Relaxed structures from a DFT study of these cases:
- a 2-atom Al cluster on monolayer WSe2
- a single Al adatom on monolayer WSe2
- a 3-atom Al cluster on monolayer WSe2
- a 4-atom Al cluster on monolayer WSe2
- a 5-atom Al cluster on monolayer WSe2
- a 6-atom Al cluster on monolayer WSe2

They can include metastable forms and reference structures, such as a clean host or a free molecule. Learned potentials proposed many of the starting structures, and made any amorphous part.

A slab (Al3Se32W16, net moment 1 μB), relaxed in PBEsol:
51
Lattice="13.0828 0 0 6.5414 11.33 0 0 0 21.6103" pbc="T T F"
Se 4.9 0.948 1.944
Se 9.814 3.787 1.934
Se 13.086 9.434 1.945
Se 16.355 9.437 1.948
Se 1.633 0.94 1.962
Se 8.175 0.949 1.968
Se 11.452 0.947 1.978
Se 3.273 3.773 1.973
Se 6.536 3.777 1.954
Se 13.084 3.776 1.967
Se 4.908 6.61 1.962
Se 8.177 6.607 1.956
Se 11.447 6.606 1.958
Se 14.718 6.61 1.965
Se 6.539 9.445 1.959
Se 9.812 9.446 1.954
W 3.276 0.003 3.629
W 1.634 2.823 3.641
W 4.918 2.818 3.639
W 8.192 2.869 3.621
W 11.422 2.858 3.632
W 3.274 5.668 3.637
W 6.544 5.663 3.63
W 9.809 5.658 3.628
W 13.08 5.667 3.636
W 8.178 8.498 3.626
W 11.45 8.499 3.624
W 14.724 8.506 3.634
W 17.985 8.501 3.633
W 6.556 11.319 3.64
W 13.053 11.318 3.616
W 16.356 11.302 3.627
Se 1.649 0.939 5.314
Se 4.918 0.941 5.325
Se 8.154 0.956 5.283
Se 11.443 0.954 5.301
Se 3.276 3.775 5.308
Se 6.552 3.766 5.325
Se 9.801 3.776 5.333
Se 13.077 3.78 5.308
Se 4.912 6.609 5.307
Se 8.178 6.611 5.302
Se 11.442 6.614 5.301
Se 14.718 6.613 5.307
Se 6.548 9.428 5.309
Se 9.814 9.439 5.299
Se 13.078 9.444 5.306
Se 16.355 9.437 5.323
Al 10.033 1.083 7.548
Al 7.422 1.512 7.695
Al 9.093 1.997 9.683

A slab (Al3Se32W16, net moment 1 μB), relaxed in rev-vdW-DF2:
51
Lattice="13.2181 0 0 6.609 11.4472 0 0 0 21.8338" pbc="T T F"
Se 1.656 0.953 1.991
Se 4.952 0.955 1.987
Se 8.256 0.958 1.995
Se 11.572 0.959 1.997
Se 3.305 3.813 2
Se 6.605 3.817 1.987
Se 9.914 3.831 1.963
Se 13.221 3.818 1.99
Se 4.958 6.675 1.992
Se 8.262 6.68 1.992
Se 11.566 6.68 1.992
Se 14.869 6.676 1.993
Se 6.609 9.538 1.988
Se 9.914 9.543 1.994
Se 13.219 9.538 1.988
Se 16.523 9.52 1.96
W 16.523 11.401 3.645
W 3.306 0.004 3.677
W 1.648 2.856 3.677
W 4.962 2.854 3.677
W 8.282 2.894 3.659
W 11.543 2.895 3.662
W 3.305 5.726 3.674
W 6.611 5.723 3.671
W 9.914 5.718 3.67
W 13.215 5.724 3.673
W 8.261 8.587 3.672
W 11.567 8.587 3.672
W 14.881 8.589 3.669
W 18.166 8.589 3.669
W 6.628 11.437 3.673
W 13.197 11.442 3.67
Se 8.271 0.951 5.314
Se 11.552 0.951 5.314
Se 1.656 0.953 5.365
Se 4.957 0.954 5.368
Se 3.305 3.816 5.355
Se 6.618 3.814 5.356
Se 9.911 3.821 5.374
Se 13.21 3.817 5.355
Se 4.959 6.679 5.354
Se 8.263 6.678 5.353
Se 11.563 6.679 5.354
Se 14.869 6.68 5.354
Se 6.607 9.534 5.359
Se 9.914 9.539 5.356
Se 13.22 9.537 5.357
Se 16.523 9.533 5.366
Al 11.038 0.88 7.902
Al 8.353 1.145 7.933
Al 9.767 1.03 10.108

A slab (Al4Se32W16), relaxed in r2SCAN+rVV10:
52
Lattice="13.1976 0 0 6.5988 11.4295 0 0 0 21.8" pbc="T T F"
Se 1.647 0.949 2.017
Se 4.95 0.949 2.013
Se 8.252 0.95 2.014
Se 11.551 0.949 2.018
Se 3.292 3.799 1.99
Se 6.599 3.786 1.988
Se 9.906 3.8 1.992
Se 13.198 3.807 2.01
Se 4.929 6.678 1.972
Se 8.268 6.678 1.972
Se 11.556 6.672 1.997
Se 14.84 6.672 1.997
Se 6.6 9.534 2.006
Se 9.908 9.532 1.999
Se 13.198 9.528 2.014
Se 16.489 9.533 2
W 3.291 5.7 3.647
W 6.597 5.721 3.598
W 9.904 5.701 3.647
W 6.599 0.004 3.678
W 13.196 0.002 3.684
W 1.651 2.858 3.673
W 4.934 2.862 3.666
W 8.262 2.862 3.667
W 11.545 2.858 3.675
W 13.196 5.715 3.667
W 8.261 8.572 3.653
W 11.543 8.571 3.67
W 14.851 8.572 3.671
W 18.132 8.573 3.654
W 9.897 11.427 3.677
W 16.496 11.426 3.679
Se 1.655 0.956 5.346
Se 4.95 0.96 5.339
Se 8.249 0.962 5.341
Se 11.544 0.955 5.346
Se 3.301 3.819 5.34
Se 9.898 3.822 5.34
Se 13.199 3.813 5.337
Se 6.597 3.854 5.312
Se 4.97 6.65 5.3
Se 8.228 6.652 5.3
Se 11.54 6.662 5.329
Se 14.855 6.662 5.328
Se 6.601 9.496 5.328
Se 9.897 9.52 5.338
Se 13.198 9.521 5.337
Se 16.499 9.519 5.34
Al 4.817 6.144 7.89
Al 8.371 6.157 7.892
Al 6.588 8.069 7.864
Al 6.597 4.146 7.955

A slab (Al4Se32W16), relaxed in r2SCAN+rVV10:
52
Lattice="13.1976 0 0 6.5988 11.4295 0 0 0 21.8" pbc="T T F"
Se 1.649 0.928 1.986
Se 4.957 0.943 1.991
Se 8.248 0.948 2.011
Se 11.541 0.941 1.991
Se 3.319 3.822 1.97
Se 6.606 3.816 1.996
Se 9.891 3.816 1.997
Se 13.177 3.822 1.969
Se 4.959 6.676 2
Se 8.249 6.673 2.016
Se 11.54 6.677 2.002
Se 14.848 6.677 2.005
Se 6.6 9.52 2.014
Se 9.901 9.52 2.014
Se 13.2 9.52 2.02
Se 16.494 9.519 2.019
W 4.955 2.844 3.645
W 11.541 2.844 3.645
W 14.844 2.865 3.592
W 3.314 0.005 3.665
W 6.594 0.001 3.676
W 9.9 0.001 3.674
W 13.183 0.003 3.665
W 8.247 2.858 3.666
W 3.31 5.716 3.654
W 6.594 5.714 3.671
W 9.902 5.714 3.672
W 13.185 5.715 3.655
W 4.949 8.57 3.679
W 8.249 8.576 3.682
W 11.546 8.569 3.682
W 14.845 8.573 3.686
Se 1.649 0.999 5.306
Se 4.947 0.966 5.338
Se 8.249 0.957 5.335
Se 11.55 0.964 5.337
Se 3.275 3.791 5.3
Se 6.59 3.803 5.328
Se 9.907 3.803 5.326
Se 13.225 3.789 5.303
Se 14.849 6.636 5.328
Se 4.946 6.661 5.339
Se 8.249 6.663 5.338
Se 11.552 6.659 5.34
Se 6.599 9.535 5.341
Se 9.899 9.537 5.343
Se 13.194 9.529 5.346
Se 16.501 9.528 5.345
Al 1.711 1.216 7.914
Al 13.065 3.136 7.884
Al 3.394 3.289 7.884
Al 14.744 5.132 7.862

A slab (Al4Se32W16), relaxed in r2SCAN+rVV10:
52
Lattice="13.1976 0 0 6.5988 11.4295 0 0 0 21.8" pbc="T T F"
Se 1.67 0.964 1.984
Se 4.953 0.954 2.01
Se 8.236 0.956 1.999
Se 11.53 0.963 1.971
Se 3.303 3.812 2.011
Se 6.596 3.808 2.013
Se 9.89 3.814 1.996
Se 13.203 3.823 1.99
Se 4.946 6.654 1.999
Se 8.248 6.658 1.996
Se 11.55 6.669 2.011
Se 14.848 6.672 2.017
Se 6.599 9.503 1.971
Se 9.913 9.523 1.99
Se 13.202 9.523 2.017
Se 16.488 9.519 2.004
W 11.556 2.87 3.646
W 8.264 8.573 3.646
W 19.792 11.427 3.597
W 6.601 0.001 3.679
W 9.89 0.01 3.654
W 4.946 2.855 3.678
W 8.251 2.853 3.671
W 14.836 2.866 3.664
W 3.301 5.716 3.679
W 6.597 5.719 3.671
W 9.896 5.714 3.668
W 13.198 5.711 3.676
W 4.954 8.56 3.654
W 11.545 8.574 3.676
W 14.845 8.571 3.685
W 9.901 11.415 3.663
Se 1.611 0.93 5.31
Se 4.94 0.948 5.341
Se 11.575 0.941 5.304
Se 8.255 0.953 5.34
Se 3.291 3.804 5.341
Se 6.602 3.812 5.339
Se 9.909 3.804 5.33
Se 13.19 3.8 5.34
Se 4.953 6.672 5.34
Se 8.249 6.679 5.33
Se 11.544 6.665 5.338
Se 14.847 6.661 5.347
Se 9.886 9.522 5.34
Se 13.192 9.527 5.347
Se 16.524 9.54 5.328
Se 6.603 9.554 5.304
Al 1.401 0.808 7.939
Al 11.969 1.326 7.886
Al 7.134 9.701 7.886
Al 17.787 10.269 7.857

A slab (Al4Se32W16), relaxed in r2SCAN+rVV10:
52
Lattice="13.1976 0 0 6.5988 11.4295 0 0 0 21.8" pbc="T T F"
Se 4.942 0.948 1.991
Se 8.249 0.932 2.002
Se 11.556 0.948 1.991
Se 1.65 0.953 2.001
Se 3.296 3.816 1.995
Se 6.583 3.815 1.992
Se 9.913 3.815 1.992
Se 13.201 3.816 1.995
Se 4.943 6.671 1.996
Se 8.248 6.671 1.993
Se 11.554 6.671 1.995
Se 14.848 6.666 2.019
Se 6.597 9.522 2.002
Se 9.9 9.522 2.002
Se 13.196 9.518 2.002
Se 16.499 9.519 2.002
W 8.248 2.863 3.617
W -0.001 0 3.665
W 3.301 0 3.665
W 4.934 2.852 3.662
W 11.563 2.851 3.662
W 14.847 2.864 3.661
W 3.311 5.711 3.676
W 6.585 5.724 3.662
W 9.912 5.725 3.661
W 13.186 5.711 3.675
W 4.948 8.568 3.669
W 8.249 8.572 3.664
W 11.549 8.568 3.668
W 14.848 8.581 3.675
W 13.173 11.421 3.664
W 16.523 11.421 3.665
Se 1.65 0.955 5.328
Se 4.94 0.955 5.339
Se 8.249 0.958 5.293
Se 11.558 0.955 5.34
Se 3.299 3.806 5.342
Se 6.59 3.82 5.316
Se 9.906 3.82 5.316
Se 13.198 3.806 5.342
Se 4.954 6.665 5.346
Se 8.248 6.67 5.33
Se 11.543 6.665 5.346
Se 14.847 6.665 5.335
Se 6.602 9.524 5.333
Se 9.896 9.524 5.333
Se 13.19 9.521 5.34
Se 16.505 9.521 5.341
Al 8.245 2.125 7.59
Al 6.215 3.926 7.918
Al 10.249 3.957 7.925
Al 8.235 3.439 9.667

A slab (Al4Se32W16), relaxed in PBEsol:
52
Lattice="13.0828 0 0 6.5414 11.33 0 0 0 21.6103" pbc="T T F"
Se 1.662 0.959 1.934
Se 11.424 0.956 1.924
Se 13.087 3.792 1.948
Se 6.54 9.416 1.924
Se 9.828 9.437 1.948
Se 4.915 0.947 1.969
Se 8.165 0.947 1.962
Se 3.278 3.783 1.969
Se 6.54 3.776 1.975
Se 9.802 3.783 1.958
Se 4.903 6.597 1.962
Se 8.177 6.598 1.958
Se 11.45 6.611 1.976
Se 14.717 6.613 1.981
Se 13.086 9.439 1.981
Se 16.342 9.435 1.966
W 6.539 11.329 3.549
W 6.543 0 3.649
W 9.807 0.008 3.622
W 4.903 2.831 3.647
W 8.181 2.828 3.642
W 11.456 2.842 3.611
W 14.708 2.842 3.625
W 3.272 5.666 3.649
W 6.54 5.671 3.642
W 9.81 5.664 3.641
W 13.082 5.659 3.648
W 4.91 8.489 3.622
W 8.19 8.5 3.611
W 11.442 8.5 3.648
W 9.815 11.316 3.625
W 14.716 8.496 3.657
Se 1.593 0.92 5.278
Se 4.893 0.939 5.316
Se 8.187 0.943 5.318
Se 11.487 0.926 5.277
Se 3.26 3.768 5.316
Se 6.545 3.779 5.316
Se 9.827 3.767 5.308
Se 13.075 3.755 5.318
Se 4.91 6.618 5.318
Se 8.176 6.626 5.308
Se 11.443 6.606 5.318
Se 14.716 6.602 5.326
Se 9.79 9.446 5.318
Se 13.075 9.444 5.326
Se 6.545 9.485 5.277
Se 16.383 9.459 5.31
Al 17.772 10.264 7.731
Al 11.972 1.436 7.819
Al 7.226 9.648 7.82
Al 1.508 0.869 7.874

A slab (Al4Se32W16), relaxed in rev-vdW-DF2:
52
Lattice="13.2181 0 0 6.609 11.4472 0 0 0 21.8338" pbc="T T F"
Se 1.673 0.966 1.972
Se 4.963 0.956 1.999
Se 8.249 0.957 1.989
Se 11.547 0.965 1.957
Se 3.31 3.82 1.999
Se 6.607 3.814 2.003
Se 9.906 3.82 1.987
Se 13.223 3.83 1.978
Se 4.954 6.665 1.989
Se 8.261 6.668 1.987
Se 11.568 6.679 2.003
Se 14.87 6.681 2.007
Se 6.609 9.517 1.958
Se 9.928 9.536 1.978
Se 13.221 9.538 2.007
Se 16.514 9.534 1.994
W 19.821 11.444 3.6
W 6.61 0 3.685
W 9.907 0.01 3.66
W 4.954 2.86 3.684
W 8.264 2.858 3.678
W 11.576 2.873 3.652
W 14.86 2.873 3.667
W 3.305 5.725 3.685
W 6.607 5.728 3.678
W 9.912 5.723 3.676
W 13.219 5.719 3.683
W 4.962 8.575 3.659
W 8.276 8.588 3.652
W 11.562 8.588 3.683
W 14.868 8.584 3.69
W 9.918 11.432 3.667
Se 1.614 0.932 5.328
Se 11.596 0.939 5.325
Se 6.611 9.573 5.324
Se 4.947 0.949 5.362
Se 8.268 0.954 5.363
Se 3.296 3.81 5.362
Se 6.612 3.818 5.362
Se 9.925 3.808 5.353
Se 13.211 3.802 5.364
Se 4.96 6.684 5.363
Se 8.261 6.691 5.353
Se 11.562 6.675 5.362
Se 14.87 6.673 5.37
Se 9.899 9.54 5.364
Se 13.214 9.541 5.37
Se 16.547 9.554 5.351
Al 12.042 1.449 7.94
Al 7.261 9.699 7.942
Al 17.914 10.353 7.936
Al 1.463 0.838 7.983

A slab (Al4Se32W16), relaxed in PBEsol:
52
Lattice="13.0828 0 0 6.5414 11.33 0 0 0 21.6103" pbc="T T F"
Se 4.901 6.611 1.949
Se 8.176 6.613 1.942
Se 11.453 6.612 1.948
Se 1.635 0.949 1.955
Se 4.903 0.941 1.95
Se 8.177 0.932 1.97
Se 11.45 0.941 1.951
Se 3.267 3.784 1.953
Se 6.535 3.777 1.969
Se 9.819 3.777 1.969
Se 13.086 3.783 1.954
Se 14.718 6.605 1.981
Se 6.541 9.438 1.955
Se 9.813 9.438 1.955
Se 13.082 9.441 1.96
Se 16.354 9.442 1.96
W 0.001 0 3.626
W 3.269 0 3.626
W 4.883 2.827 3.63
W 8.176 2.829 3.614
W 11.47 2.826 3.631
W 14.718 2.839 3.628
W 3.288 5.66 3.644
W 6.532 5.682 3.628
W 9.822 5.683 3.627
W 13.066 5.66 3.644
W 4.905 8.492 3.629
W 8.177 8.494 3.625
W 11.448 8.492 3.628
W 14.718 8.507 3.639
W 13.064 11.324 3.636
W 16.372 11.324 3.637
Se 1.635 0.944 5.3
Se 4.891 0.943 5.311
Se 8.177 0.918 5.298
Se 11.463 0.942 5.311
Se 3.267 3.774 5.323
Se 6.508 3.8 5.301
Se 9.844 3.801 5.302
Se 13.087 3.774 5.323
Se 4.915 6.61 5.324
Se 8.178 6.614 5.312
Se 11.438 6.61 5.323
Se 14.718 6.607 5.307
Se 6.545 9.442 5.3
Se 9.809 9.442 5.3
Se 13.074 9.433 5.313
Se 16.363 9.432 5.313
Al 8.177 2.607 7.36
Al 6.112 4.37 7.848
Al 10.214 4.402 7.845
Al 8.17 3.747 9.558

A slab (Al4Se32W16), relaxed in rev-vdW-DF2:
52
Lattice="13.2181 0 0 6.609 11.4472 0 0 0 21.8338" pbc="T T F"
Se 4.951 0.949 1.981
Se 8.26 0.932 1.989
Se 11.574 0.949 1.98
Se 1.651 0.956 1.992
Se 3.298 3.82 1.984
Se 6.591 3.824 1.979
Se 9.931 3.824 1.979
Se 13.224 3.821 1.984
Se 4.954 6.68 1.987
Se 8.261 6.68 1.984
Se 11.57 6.681 1.986
Se 14.87 6.677 2.009
Se 6.608 9.537 1.993
Se 9.914 9.536 1.992
Se 13.217 9.535 1.993
Se 16.524 9.534 1.992
W 8.261 2.869 3.62
W -0.001 0 3.672
W 3.306 0 3.671
W 4.94 2.856 3.664
W 11.582 2.855 3.665
W 14.87 2.869 3.669
W 3.317 5.719 3.68
W 6.598 5.734 3.671
W 9.925 5.734 3.669
W 13.205 5.719 3.681
W 4.956 8.581 3.674
W 8.261 8.584 3.671
W 11.567 8.581 3.675
W 14.87 8.595 3.681
W 13.194 11.44 3.672
W 16.547 11.44 3.67
Se 8.263 0.964 5.313
Se 6.604 3.821 5.333
Se 9.919 3.822 5.333
Se 1.653 0.955 5.352
Se 4.946 0.958 5.361
Se 11.574 0.957 5.361
Se 3.306 3.813 5.365
Se 13.216 3.812 5.364
Se 4.96 6.676 5.369
Se 8.262 6.68 5.357
Se 11.561 6.675 5.369
Se 14.871 6.674 5.357
Se 6.611 9.538 5.356
Se 9.911 9.54 5.355
Se 13.211 9.535 5.364
Se 16.53 9.537 5.363
Al 8.262 2.187 7.663
Al 6.163 4.016 7.992
Al 10.34 4.039 7.994
Al 8.255 3.487 9.76

A slab (Al5Se32W16, net moment 1 μB), relaxed in r2SCAN+rVV10:
53
Lattice="13.1976 0 0 6.5988 11.4295 0 0 0 21.8" pbc="T T F"
Se 1.645 0.936 2.003
Se 4.956 0.931 1.989
Se 8.26 0.947 2.012
Se 11.547 0.941 2.011
Se 3.305 3.799 1.952
Se 6.619 3.817 1.985
Se 9.899 3.81 2.007
Se 13.188 3.815 1.986
Se 4.965 6.681 1.991
Se 8.244 6.674 2.018
Se 11.531 6.676 1.993
Se 14.83 6.678 1.981
Se 6.595 9.53 2.032
Se 9.893 9.525 2.022
Se 13.195 9.523 2.002
Se 16.506 9.532 2.01
W 4.968 2.847 3.626
W 1.657 2.858 3.63
W 3.303 5.706 3.61
W 3.306 0.008 3.676
W 13.189 0.01 3.69
W 11.546 2.846 3.662
W 8.248 2.857 3.669
W 6.593 5.706 3.671
W 9.897 5.716 3.673
W 13.172 5.725 3.651
W 8.245 8.573 3.69
W 11.55 8.569 3.674
W 14.849 8.584 3.66
W 18.136 8.569 3.686
W 13.2 11.423 3.667
W 16.502 11.426 3.685
Se 1.662 0.991 5.343
Se 4.961 0.967 5.328
Se 8.245 0.954 5.336
Se 3.312 3.818 5.26
Se 6.588 3.799 5.328
Se 9.902 3.805 5.333
Se 13.216 3.825 5.311
Se 4.916 6.638 5.331
Se 14.852 6.648 5.296
Se 8.242 6.659 5.344
Se 11.543 6.667 5.341
Se 9.904 9.53 5.344
Se 13.202 9.524 5.338
Se 11.545 0.963 5.356
Se 6.593 9.524 5.354
Se 16.489 9.519 5.352
Al 3.415 3.91 7.816
Al 15.137 6.181 7.89
Al 13.776 3.993 7.95
Al 1.897 1.773 8.147
Al 4.617 6.344 8.196

A slab (Al5Se32W16, net moment 1 μB), relaxed in r2SCAN+rVV10:
53
Lattice="13.1976 0 0 6.5988 11.4295 0 0 0 21.8" pbc="T T F"
Se 11.544 0.949 2.016
Se 1.65 0.96 2.015
Se 4.946 0.95 1.998
Se 8.251 0.952 2.01
Se 3.299 3.802 2.011
Se 6.617 3.797 1.989
Se 9.898 3.8 2.006
Se 13.202 3.795 2.005
Se 4.962 6.675 1.977
Se 8.251 6.663 2.002
Se 11.54 6.667 1.99
Se 14.828 6.677 1.955
Se 6.608 9.536 1.998
Se 9.899 9.533 2.012
Se 13.191 9.536 1.994
Se 16.496 9.529 2.007
W 13.194 5.719 3.644
W 16.476 5.748 3.62
W 14.829 8.556 3.647
W 0.001 0 3.678
W 3.301 0.012 3.678
W 6.591 0.008 3.667
W 9.892 0.005 3.68
W 1.648 2.849 3.688
W 4.977 2.847 3.658
W 8.249 2.852 3.676
W 11.543 2.856 3.672
W 6.6 5.692 3.651
W 9.901 5.707 3.663
W 4.964 8.578 3.656
W 8.244 8.572 3.666
W 11.551 8.567 3.664
Se 8.242 0.947 5.348
Se 4.949 0.966 5.347
Se 11.544 0.952 5.345
Se 3.321 3.837 5.324
Se 6.6 3.806 5.344
Se 9.899 3.81 5.338
Se 13.198 3.823 5.338
Se 4.941 6.672 5.29
Se 8.248 6.658 5.323
Se 11.552 6.663 5.329
Se 14.837 6.667 5.302
Se 6.606 9.525 5.338
Se 9.901 9.522 5.33
Se 13.193 9.524 5.333
Se 16.497 9.498 5.332
Se 1.651 0.948 5.355
Al 3.851 6.54 7.737
Al 3.703 3.866 7.903
Al 14.646 5.146 7.948
Al 14.542 7.725 7.872
Al 16.711 9.149 8.024

A slab (Al5Se32W16, net moment 1 μB), relaxed in r2SCAN+rVV10:
53
Lattice="13.1976 0 0 6.5988 11.4295 0 0 0 21.8" pbc="T T F"
Se 1.652 0.949 2.007
Se 11.551 0.949 2.005
Se 4.947 0.95 2.006
Se 8.246 0.95 2.006
Se 3.302 3.804 1.988
Se 6.596 3.81 2.006
Se 9.896 3.807 1.997
Se 13.202 3.791 1.978
Se 4.953 6.669 2.005
Se 8.242 6.671 2.002
Se 11.536 6.677 1.983
Se 14.859 6.675 2.001
Se 6.601 9.526 2.017
Se 9.895 9.528 2.002
Se 13.197 9.532 1.986
Se 16.502 9.53 2.006
W 13.186 5.698 3.618
W 9.899 0.004 3.671
W 13.197 0.005 3.677
W 1.657 2.862 3.662
W 4.943 2.856 3.665
W 8.244 2.854 3.665
W 11.552 2.856 3.661
W 3.314 5.692 3.66
W 6.597 5.715 3.672
W 9.889 5.714 3.656
W 8.254 8.569 3.675
W 11.555 8.584 3.657
W 14.836 8.598 3.66
W 18.142 8.57 3.675
W 9.899 11.427 3.672
W 13.193 11.424 3.667
Se 1.653 0.962 5.34
Se 4.95 0.954 5.333
Se 8.244 0.951 5.331
Se 11.547 0.962 5.342
Se 3.298 3.806 5.341
Se 6.595 3.805 5.329
Se 9.903 3.812 5.327
Se 13.201 3.824 5.324
Se 4.945 6.661 5.337
Se 8.252 6.662 5.338
Se 11.561 6.666 5.306
Se 14.833 6.659 5.288
Se 6.601 9.525 5.336
Se 9.911 9.519 5.342
Se 13.192 9.522 5.345
Se 16.491 9.53 5.335
Al 14.783 6.238 7.865
Al 12.009 7.316 7.889
Al 13.897 3.726 8.043
Al 11.403 4.584 8.178
Al 13.113 5.956 9.727

A slab (Al5Se32W16, net moment 1 μB), relaxed in r2SCAN+rVV10:
53
Lattice="13.1976 0 0 6.5988 11.4295 0 0 0 21.8" pbc="T T F"
Se 4.94 0.949 2.002
Se 1.651 0.952 2.013
Se 8.26 0.956 1.986
Se 11.553 0.955 2.009
Se 3.295 3.81 2.002
Se 6.601 3.812 1.987
Se 9.905 3.811 2.003
Se 13.198 3.808 2.015
Se 4.947 6.667 1.994
Se 8.25 6.665 1.993
Se 11.548 6.665 2.004
Se 14.845 6.664 2
Se 6.595 9.529 1.995
Se 9.895 9.527 1.988
Se 13.194 9.518 2.009
Se 16.5 9.527 1.988
W 6.609 0.011 3.645
W 1.653 2.855 3.676
W 4.955 2.868 3.654
W 8.243 2.861 3.656
W 11.545 2.856 3.676
W 6.598 5.714 3.655
W 9.895 5.716 3.667
W 13.197 5.718 3.672
W 16.496 5.716 3.663
W 8.243 8.571 3.65
W 11.522 8.571 3.663
W 14.866 8.569 3.657
W 18.144 8.572 3.656
W 6.599 11.422 3.672
W 9.892 11.413 3.674
W 16.497 11.422 3.664
Se 1.651 0.948 5.343
Se 11.545 0.946 5.339
Se 4.966 0.953 5.329
Se 8.246 0.956 5.323
Se 3.308 3.814 5.333
Se 6.601 3.813 5.33
Se 9.89 3.811 5.335
Se 13.199 3.812 5.337
Se 4.951 6.668 5.324
Se 8.242 6.67 5.324
Se 11.543 6.669 5.336
Se 14.852 6.671 5.334
Se 6.598 9.514 5.328
Se 9.896 9.517 5.342
Se 13.199 9.537 5.328
Se 16.497 9.524 5.334
Al 14.174 9.832 7.875
Al 11.381 10.384 7.946
Al 5.553 1.568 7.954
Al 8.2 1.009 8.07
Al 13.015 11.198 9.729

A slab (Al5Se32W16, net moment 1 μB), relaxed in r2SCAN+rVV10:
53
Lattice="13.1976 0 0 6.5988 11.4295 0 0 0 21.8" pbc="T T F"
Se 1.644 0.956 1.989
Se 4.954 0.958 1.994
Se 8.256 0.951 2.004
Se 11.541 0.951 2.003
Se 3.3 3.823 1.994
Se 6.597 3.81 2.003
Se 9.898 3.805 2.005
Se 13.199 3.809 2.001
Se 4.946 6.675 2.011
Se 8.242 6.654 1.986
Se 11.553 6.652 1.982
Se 14.851 6.675 2.01
Se 6.588 9.529 2.004
Se 9.896 9.52 1.974
Se 13.211 9.529 1.997
Se 16.497 9.521 2.016
W 8.247 8.557 3.644
W 11.554 8.556 3.636
W 9.895 11.427 3.641
W 6.605 0.005 3.665
W 13.193 0.011 3.667
W 1.662 2.866 3.659
W 4.936 2.869 3.662
W 8.246 2.853 3.67
W 11.551 2.853 3.669
W 3.299 5.716 3.673
W 6.599 5.716 3.668
W 9.899 5.72 3.658
W 13.196 5.715 3.665
W 14.848 8.575 3.68
W 18.143 8.573 3.68
W 16.497 11.427 3.679
Se 1.661 0.948 5.323
Se 4.94 0.945 5.32
Se 8.25 0.956 5.344
Se 11.546 0.957 5.346
Se 3.297 3.813 5.346
Se 6.595 3.81 5.333
Se 9.899 3.816 5.328
Se 13.202 3.809 5.331
Se 4.95 6.664 5.343
Se 8.251 6.666 5.331
Se 11.547 6.666 5.329
Se 14.844 6.664 5.341
Se 6.619 9.531 5.338
Se 9.902 9.508 5.276
Se 13.177 9.527 5.333
Se 16.496 9.525 5.353
Al 9.945 9.713 7.825
Al 2.029 0.731 7.983
Al 4.613 0.657 7.973
Al 7.351 9.908 8.11
Al 12.606 9.828 8.215

A slab (Al5Se32W16, net moment 1 μB), relaxed in r2SCAN+rVV10:
53
Lattice="13.1976 0 0 6.5988 11.4295 0 0 0 21.8" pbc="T T F"
Se 1.649 0.949 2.006
Se 4.947 0.951 1.997
Se 8.25 0.951 1.998
Se 11.549 0.951 2.005
Se 3.301 3.804 1.985
Se 6.598 3.812 1.998
Se 9.9 3.808 1.997
Se 13.198 3.796 1.983
Se 4.951 6.67 2
Se 8.243 6.669 2
Se 11.54 6.675 1.987
Se 14.852 6.674 2.011
Se 6.599 9.525 2.014
Se 9.896 9.526 2.002
Se 13.199 9.529 1.985
Se 16.499 9.527 2.005
W 13.181 5.697 3.634
W 3.304 0 3.668
W 9.897 0.003 3.67
W 13.196 0.004 3.676
W 1.658 2.863 3.663
W 4.947 2.857 3.659
W 8.245 2.855 3.66
W 11.552 2.856 3.666
W 3.316 5.691 3.659
W 6.596 5.715 3.667
W 9.891 5.715 3.655
W 8.253 8.567 3.672
W 11.56 8.584 3.66
W 14.836 8.6 3.666
W 18.143 8.569 3.674
W 13.196 11.428 3.659
Se 1.654 0.959 5.338
Se 4.953 0.956 5.33
Se 8.243 0.954 5.33
Se 11.545 0.956 5.343
Se 3.304 3.803 5.339
Se 6.597 3.807 5.327
Se 9.897 3.811 5.328
Se 13.203 3.814 5.33
Se 4.946 6.661 5.338
Se 8.247 6.661 5.336
Se 11.555 6.669 5.323
Se 14.837 6.657 5.3
Se 6.601 9.523 5.337
Se 9.909 9.521 5.339
Se 13.191 9.528 5.345
Se 16.495 9.53 5.339
Al 14.898 6.187 7.864
Al 12.282 7.476 7.874
Al 13.81 3.755 8.061
Al 11.379 4.791 8.223
Al 13.181 5.993 9.728

A slab (Al5Se32W16, net moment 1 μB), relaxed in r2SCAN+rVV10:
53
Lattice="13.1976 0 0 6.5988 11.4295 0 0 0 21.8" pbc="T T F"
Se 1.645 0.953 1.987
Se 4.953 0.953 2
Se 8.249 0.955 2.015
Se 11.545 0.954 2.008
Se 3.302 3.806 1.995
Se 6.601 3.806 2.001
Se 9.898 3.811 2.009
Se 13.197 3.807 1.995
Se 4.948 6.667 1.987
Se 8.254 6.658 1.999
Se 11.549 6.662 1.988
Se 14.847 6.668 1.993
Se 6.587 9.533 1.984
Se 9.907 9.525 2.007
Se 13.2 9.526 2.002
Se 16.494 9.529 2.002
W 8.229 8.576 3.64
W 0.007 0.003 3.666
W 3.29 0.02 3.658
W 1.65 2.854 3.657
W 4.95 2.856 3.666
W 8.248 2.864 3.676
W 11.552 2.862 3.67
W 3.3 5.714 3.655
W 6.586 5.714 3.657
W 9.915 5.716 3.672
W 13.2 5.712 3.654
W 4.947 8.567 3.658
W 11.564 8.551 3.663
W 14.847 8.569 3.666
W 13.193 11.427 3.674
W 16.499 11.427 3.675
Se 1.651 0.955 5.338
Se 4.942 0.954 5.336
Se 8.247 0.953 5.338
Se 11.553 0.955 5.339
Se 3.298 3.811 5.324
Se 6.593 3.817 5.338
Se 9.904 3.813 5.344
Se 13.206 3.811 5.33
Se 4.944 6.666 5.331
Se 8.241 6.681 5.327
Se 11.554 6.666 5.34
Se 14.85 6.661 5.326
Se 6.599 9.52 5.323
Se 9.886 9.521 5.317
Se 13.2 9.518 5.338
Se 16.499 9.518 5.337
Al 9.257 10.074 7.854
Al 7.394 6.84 7.961
Al 10.06 7.363 7.995
Al 6.643 9.44 8.08
Al 8.569 8.478 9.757
